Relaxed point defects in Au2SnIn2 (P63/mmc)

Each is one defect in a periodic cell, named by the atoms that it adds and removes. Nearby atoms may have rearranged, and its site needn't be the most stable one. Unless it was free, the lattice is the bulk crystal's, which may come from another functional.

One Au vacancy (Au27In28Sn14), relaxed in r2SCAN:
69
Lattice="-11.2457 3.8956 0 2.2491 -11.6869 0 0 0 13.3519" pbc="T T T"
In -2.269 -6.512 0.938
In -4.506 -2.57 0.938
In 0.027 -2.604 0.938
In -6.747 1.299 0.939
In 0.25 -10.272 1.033
In -6.973 -6.334 1.033
In -9.021 -2.872 1.033
Au -2.181 -9.143 1.906
Au -4.538 -5.192 1.911
Au 0.018 -5.23 1.911
Au -6.828 -1.331 1.906
Au -2.228 -1.265 1.911
Au -8.984 2.683 1.906
Sn -8.996 -7.757 3.335
Sn -4.493 -7.792 3.329
Sn 0.029 -7.809 3.335
Sn -6.777 -3.912 3.335
Sn -2.249 -3.896 3.343
Sn -8.999 0.005 3.329
Sn -4.502 -0.005 3.329
Au -8.997 -5.194 4.563
Au -2.271 -9.061 4.737
Au -4.484 -5.208 4.742
Au 0.005 -5.175 4.742
Au -6.711 -1.294 4.737
Au -2.268 -1.304 4.742
Au -9.01 2.564 4.737
In 0.003 -10.369 5.697
In -6.766 -6.5 5.697
In -2.227 -6.485 5.746
In -8.981 -2.61 5.697
In -4.503 -2.62 5.746
In -0.018 -2.581 5.746
In -6.747 1.299 5.744
In -8.997 -5.194 7.519
In -2.245 -9.09 7.597
In -4.5 -5.206 7.6
In 0.011 -5.19 7.6
In -6.749 -1.302 7.597
In -2.259 -1.292 7.6
In -8.998 2.6 7.597
Au 0.021 -10.379 8.572
Au -6.766 -6.48 8.572
Au -2.24 -6.492 8.608
Au -8.999 -2.62 8.572
Au -4.502 -2.605 8.608
Au -0.005 -2.59 8.608
Au -6.747 1.299 8.6
Sn -8.994 -7.774 10.013
Sn -4.507 -7.789 10.021
Sn 0.014 -7.802 10.013
Sn -6.764 -3.902 10.013
Sn -2.249 -3.896 10.05
Sn -8.994 -0.009 10.021
Sn -4.492 0.007 10.021
Au 0.016 -10.392 11.419
Au -6.752 -6.477 11.419
Au -2.235 -6.503 11.434
Au -9.008 -2.609 11.419
Au -4.514 -2.604 11.434
Au 0.002 -2.58 11.434
Au -6.747 1.299 11.428
In -2.217 -9.122 12.436
In -4.512 -5.216 12.439
In 0.026 -5.195 12.439
In -6.791 -1.31 12.436
In -2.261 -1.276 12.439
In -8.984 2.641 12.436
In -8.997 -5.194 12.481

One In vacancy (Au28In27Sn14), relaxed in r2SCAN:
69
Lattice="-11.2457 3.8956 0 2.2491 -11.6869 0 0 0 13.3519" pbc="T T T"
In 0.182 -10.305 0.808
In -6.911 -6.377 0.808
In -9.015 -2.797 0.808
In -6.747 1.299 0.937
In -2.279 -6.518 0.954
In -4.505 -2.559 0.954
In 0.037 -2.61 0.954
Au -2.18 -9.149 1.901
Au -4.548 -5.19 1.915
Au 0.021 -5.239 1.915
Au -6.833 -1.329 1.901
Au -2.221 -1.258 1.915
Au -8.98 2.687 1.901
Au -8.997 -5.194 2.067
Sn -4.509 -7.78 3.299
Sn -9.001 -0.014 3.299
Sn -4.484 0.004 3.299
Sn 0.002 -7.785 3.362
Sn -6.743 -3.9 3.362
Sn -2.249 -3.896 3.36
Sn -0.006 -0.002 3.362
Au -2.263 -9.056 4.728
Au -4.494 -5.22 4.749
Au 0.02 -5.177 4.749
Au -6.711 -1.303 4.728
Au -2.274 -1.289 4.749
Au -9.019 2.568 4.728
Au -8.997 -5.194 4.86
In -6.747 1.299 5.715
In -0.023 -10.386 5.765
In -6.738 -6.514 5.765
In -2.218 -6.473 5.76
In -8.983 -2.578 5.765
In -4.497 -2.633 5.76
In -0.032 -2.58 5.76
In -2.257 -9.075 7.59
In -4.457 -5.251 7.628
In 0.029 -5.13 7.628
In -6.731 -1.299 7.59
In -2.319 -1.306 7.628
In -9.005 2.583 7.59
In -8.997 -5.194 7.666
Au -0.025 -10.387 8.608
Au -6.736 -6.515 8.608
Au -2.15 -6.507 8.629
Au -4.56 -2.675 8.629
Au -8.982 -2.576 8.608
Au -0.037 -2.504 8.629
Au -6.747 1.299 8.58
Sn -4.466 -7.809 9.956
Sn -2.249 -3.896 10.028
Sn -8.997 0.037 9.956
Sn -4.53 -0.019 9.956
Sn -8.988 -7.756 10.109
Sn 0.026 -7.816 10.109
Sn -6.782 -3.906 10.109
Au 0.023 -10.4 11.407
Au -6.749 -6.466 11.407
Au -2.315 -6.496 11.448
Au 0.036 -2.652 11.448
Au -9.019 -2.611 11.407
Au -4.469 -2.538 11.448
Au -6.747 1.299 11.429
In -2.218 -9.114 12.42
In -4.531 -5.153 12.438
In -0.019 -5.243 12.438
In -6.783 -1.313 12.42
In -2.197 -1.29 12.438
In -8.991 2.636 12.42

One Sn vacancy (Au28In28Sn13), relaxed in r2SCAN:
69
Lattice="-11.2457 3.8956 0 2.2491 -11.6869 0 0 0 13.3519" pbc="T T T"
In -2.249 -6.493 0.922
In -4.569 -2.662 0.892
In -9.017 -2.504 0.892
In -6.656 1.27 0.892
In 0.106 -10.445 1.036
In -6.85 -6.556 1.036
In -0.004 -2.476 1.036
Au -2.203 -9.09 1.929
Au -4.522 -5.234 1.929
Au -0.022 -5.154 1.929
Au -8.993 -5.073 1.934
Au -2.356 -1.356 1.934
Au -6.747 -1.299 1.923
Au -8.893 2.533 1.934
Sn -4.498 -7.811 3.338
Sn 0.017 -7.782 3.338
Sn -6.748 -3.903 3.338
Sn -2.266 -3.886 3.338
Sn -9.003 0.005 3.338
Sn -4.491 0.003 3.338
Au -2.203 -9.09 4.747
Au -4.522 -5.234 4.747
Au -0.022 -5.154 4.747
Au -8.993 -5.073 4.742
Au -2.356 -1.356 4.742
Au -8.893 2.533 4.742
Au -6.747 -1.299 4.752
In 0.106 -10.445 5.64
In -6.85 -6.556 5.64
In -0.004 -2.476 5.64
In -2.249 -6.493 5.754
In -4.569 -2.662 5.784
In -9.017 -2.504 5.784
In -6.656 1.27 5.784
In -2.17 -9.098 7.585
In -4.545 -5.258 7.585
In -8.988 -5.165 7.576
In -0.032 -5.122 7.585
In -2.279 -1.305 7.576
In -8.976 2.575 7.576
In -6.747 -1.299 7.65
Au 0.046 -10.401 8.582
Au -6.782 -6.526 8.582
Au -2.249 -6.493 8.604
Au -9.037 -2.563 8.609
Au -4.508 -2.649 8.609
Au -0.012 -2.551 8.582
Au -6.698 1.316 8.609
Sn -4.511 -7.784 10.014
Sn 0 -7.806 10.014
Sn -6.792 -3.932 10.014
Sn -2.237 -3.888 10.014
Sn -4.445 -0.02 10.014
Sn 0 0 10.014
Sn -9.006 0.056 10.014
Au 0.046 -10.401 11.446
Au -6.782 -6.526 11.446
Au -2.249 -6.493 11.424
Au -9.037 -2.563 11.419
Au -4.508 -2.649 11.419
Au -0.012 -2.551 11.446
Au -6.698 1.316 11.419
In -2.17 -9.098 12.443
In -4.545 -5.258 12.443
In -0.032 -5.122 12.443
In -6.747 -1.299 12.377
In -8.988 -5.165 12.452
In -2.279 -1.305 12.452
In -8.976 2.575 12.452
